Relaxed structures: In0.5625Al0.4375As0.4375P0.5625/In0.5Al0.3125Ga0.1875As0.8125P0.1875 on AlP0.375Sb0.625(110)

Each layer is strained to the substrate's lattice, and an alloy is one quasirandom cell.

Bulk In0.5Al0.3125Ga0.1875As0.8125P0.1875, strained in its (110) plane (5 Al, 13 As, 3 Ga, 8 In and 3 P atoms), relaxed in r2SCAN+rVV10:
32
Lattice="8.3467 0 0 0 11.804 0 0 0 8.1883" pbc="T T T"
As 6.168 4.546 1.032
As 2.071 10.103 1.038
As 2.189 4.433 1.143
Al 4.147 5.926 1.063
In 0.035 5.976 1.097
As 6.284 10.222 1.147
In 4.145 11.73 1.068
In 0.038 11.792 1.106
P 0.106 1.612 3.084
Al 2.073 2.964 3.11
In 6.268 2.997 3.14
As 4.175 7.382 3.074
Al 2.061 8.752 3.113
Ga 6.273 8.772 3.114
As 4.069 1.497 3.179
P 8.337 7.474 3.193
As 2.067 4.555 4.991
Al 8.322 5.958 5.043
As 6.176 10.335 5.005
In 0.041 11.785 5.049
P 6.269 4.66 5.091
Ga 4.186 5.913 5.071
As 2.178 10.22 5.105
Ga 4.14 11.732 5.068
As 0.1 7.369 7.05
As 4.186 1.374 7.054
In 2.12 3.004 7.121
In 6.229 3.045 7.078
Al 2.11 8.784 7.127
In 6.234 8.797 7.136
As 8.336 1.499 7.165
As 4.071 7.266 7.16

A superlattice of the two layers (24 Al, 40 As, 6 Ga, 34 In and 24 P atoms), relaxed in r2SCAN:
128
Lattice="8.3467 0 0 0 11.804 0 0 0 32.5245" pbc="T T T"
As 2.098 4.357 1.033
As 6.251 4.445 1.013
In 0.039 5.943 0.971
In 4.136 5.967 0.998
As 1.99 10.214 1.006
P 6.354 10.366 1.035
Al 8.325 11.698 1.04
In 4.181 11.751 1.009
As 0.002 1.222 3.13
P 4.179 1.437 3.077
In 6.285 2.88 3.104
As 4.084 7.528 3.096
Al 2.036 8.893 3.129
In 6.334 8.909 3.146
In 2.07 2.865 3.172
As 0.117 7.348 3.178
P 6.363 4.506 5.083
Al 0.026 5.83 5.128
P 1.998 10.261 5.103
In 4.146 11.72 5.109
P 1.989 4.402 5.237
In 4.155 5.889 5.159
P 6.353 10.375 5.246
Al 0.032 11.677 5.202
In 6.311 2.85 7.034
As 8.342 7.476 6.979
Al 2.101 8.846 7.038
P 0.116 1.355 7.095
P 4.073 1.544 7.063
Al 2.053 2.845 7.059
P 4.187 7.608 7.082
Al 6.259 8.9 7.101
As 2.096 4.307 9.025
P 6.359 10.346 9.008
Al 8.339 11.72 9.029
As 6.251 4.431 9.108
In 0.042 5.925 9.089
In 4.133 5.985 9.067
As 1.991 10.232 9.105
In 4.177 11.771 9.082
As 8.342 1.21 11.146
P 4.188 1.419 11.178
In 2.077 2.856 11.212
In 6.281 2.876 11.199
As 4.084 7.526 11.194
Al 2.043 8.903 11.216
In 6.332 8.934 11.173
As 0.119 7.363 11.272
P 6.361 4.524 13.147
Al 0.033 5.829 13.204
In 4.154 5.885 13.248
P 2.006 10.255 13.201
Al 0.032 11.683 13.239
In 4.149 11.722 13.217
P 1.999 4.411 13.265
P 6.349 10.354 13.32
P 0.12 1.476 15.034
Al 2.074 2.923 15.127
In 6.288 2.91 15.116
As 0.006 7.445 15.069
Al 2.11 8.803 15.111
Al 6.239 8.811 15.138
P 4.067 1.564 15.162
P 4.168 7.49 15.26
In 0.038 0.023 17.147
As 2.185 4.395 17.135
Al 4.142 5.975 17.138
As 6.163 4.557 17.155
In 0.038 5.968 17.237
As 2.067 10.145 17.183
As 6.278 10.222 17.155
In 4.137 11.777 17.182
P 0.093 1.634 19.151
Al 2.069 2.994 19.173
As 4.163 7.383 19.181
Al 2.058 8.77 19.236
Ga 6.264 8.799 19.173
As 4.065 1.519 19.307
In 6.256 3.025 19.269
P 8.333 7.494 19.309
In 0.036 0.001 21.129
As 2.058 4.572 21.071
As 6.17 10.35 21.081
P 6.266 4.681 21.22
Ga 4.183 5.93 21.181
Al 8.314 5.983 21.158
As 2.173 10.24 21.222
Ga 4.136 11.751 21.184
As 4.18 1.392 23.166
In 2.112 3.021 23.205
In 6.227 3.057 23.198
As 0.097 7.392 23.16
Al 2.103 8.806 23.241
In 6.231 8.821 23.224
As 8.332 1.507 23.263
As 4.065 7.291 23.259
As 6.163 4.565 25.331
Al 4.14 5.942 25.339
As 2.066 10.122 25.34
In 0.035 0.011 25.411
As 2.185 4.446 25.421
In 0.033 5.987 25.383
As 6.279 10.241 25.431
In 4.139 11.751 25.367
As 4.168 7.387 27.345
P 0.1 1.64 27.399
Al 2.064 2.996 27.402
In 6.262 3.022 27.441
Al 2.054 8.761 27.407
Ga 6.271 8.778 27.395
As 4.06 1.527 27.469
P 8.333 7.481 27.477
As 2.054 4.563 29.307
Ga 4.191 5.93 29.349
Al 8.313 5.985 29.34
As 6.18 10.361 29.269
Ga 4.137 11.738 29.336
In 0.035 0.003 29.364
P 6.275 4.664 29.414
As 2.165 10.245 29.383
As 4.19 1.367 31.32
As 0.088 7.423 31.331
As 4.086 7.409 31.339
In 2.084 2.922 31.384
In 6.257 2.997 31.376
Al 2.088 8.853 31.432
In 6.259 8.907 31.456
As 8.324 1.379 31.588
